Relaxed point defects in GeAl4S4 (F-43m)

Each is one defect in a periodic cell, named by the atoms that it adds and removes. Nearby atoms may have rearranged, and its site needn't be the most stable one. Unless it was free, the lattice is the bulk crystal's, which may come from another functional.

One S vacancy (Al32Ge8S31), relaxed in r2SCAN:
71
Lattice="-10.0008 0 10.0008 0 -10.0008 10.0008 20.0016 20.0016 -20.0016" pbc="T T T"
Al 18.577 16.417 -16.415
Al 16.417 18.577 -16.415
S 16.262 16.262 -16.252
S 16.262 13.75 -13.74
S 13.75 16.262 -13.74
Al 18.577 13.587 -13.585
Al 13.587 18.577 -13.585
Al 16.417 13.587 -11.425
Al 13.587 16.417 -11.425
Ge 10.01 10.01 -9.992
S 13.741 11.278 -8.723
S 11.278 13.741 -8.723
Al 8.587 8.587 -8.574
Al 11.431 11.431 -8.571
Al 13.588 13.588 -8.57
Al 13.588 11.431 -6.413
Al 11.431 13.588 -6.413
S 6.293 6.293 -6.252
S 8.738 8.738 -6.263
S 11.278 11.278 -6.26
S 6.293 3.749 -3.708
S 3.749 6.293 -3.708
S 11.277 8.72 -3.746
S 8.72 11.277 -3.746
Al 11.441 6.41 -3.591
Al 6.41 11.441 -3.591
Al 8.587 1.426 -1.414
Al 6.42 3.578 -1.388
Al 3.578 6.42 -1.388
Al 1.426 8.587 -1.414
Al 11.415 8.565 -1.436
Al 8.565 11.415 -1.436
S 6.277 1.267 -1.26
S 8.738 3.738 -1.263
S 1.267 6.277 -1.26
S 11.277 6.255 -1.281
S 3.738 8.738 -1.263
S 6.255 11.277 -1.281
Ge 9.973 9.973 -0.027
Ge 4.963 4.963 0.078
S 3.701 1.233 1.233
S 1.233 3.701 1.233
S 6.277 -1.26 1.267
S -1.26 6.277 1.267
S 8.72 6.255 1.276
S 6.255 8.72 1.276
Al 1.391 1.391 1.391
Al 6.41 6.41 1.441
Al 8.565 8.565 1.415
Al 3.527 3.527 1.544
Al 3.527 1.544 3.527
Al 1.544 3.527 3.527
Al 6.42 -1.388 3.578
Al -1.388 6.42 3.578
S -1.274 -1.274 3.727
S 1.233 1.233 3.701
Ge 0.01 -4.992 5.009
Ge -4.992 0.01 5.009
Ge 4.963 0.078 4.963
Ge 0.078 4.963 4.963
S 1.267 -1.26 6.277
S -1.26 1.267 6.277
Al 1.433 -3.569 6.432
Al 3.578 -1.388 6.42
Al -3.569 1.433 6.432
Al -1.388 3.578 6.42
S -1.274 -6.274 8.727
S -6.274 -1.274 8.727
Ge -4.992 -4.992 10.011
Al -3.569 -3.569 11.433
S -6.259 -6.259 13.742
